Relaxed crystal structures

MgZrPt6 (P4/mmm), relaxed in r2SCAN:
{"group": "P4/mmm", "cell": {"a": 3.988, "c": 7.893}, "sites": [["Mg", "1a", 0, 0, 0], ["Zr", "1b", 0, 0, 0.5], ["Pt", "1c", 0.5, 0.5, 0], ["Pt", "1d", 0.5, 0.5, 0.5], ["Pt", "4i", 0, 0.5, 0.2472]]}

Mg2Pt3In (Cmmm), relaxed in r2SCAN:
{"group": "Cmmm", "cell": {"a": 4.18, "b": 12.57, "c": 3.693}, "sites": [["Mg", "4i", 0, 0.3312, 0], ["Pt", "2c", 0.5, 0, 0.5], ["Pt", "4j", 0, 0.169, 0.5], ["In", "2a", 0, 0, 0]]}

CeMg3Pt2 (Pmc21), relaxed in r2SCAN:
{"group": "Pmc2_1", "cell": {"a": 4.148, "b": 8.391, "c": 7.108}, "sites": [["Ce", "2a", 0, 0.0877, 0], ["Mg", "2a", 0, 0.3252, 0.3931], ["Mg", "2b", 0.5, 0.2064, 0.6643], ["Mg", "2b", 0.5, 0.4286, 0.068], ["Pt", "2a", 0, 0.3793, 0.7688], ["Pt", "2b", 0.5, 0.1196, 0.2905]]}
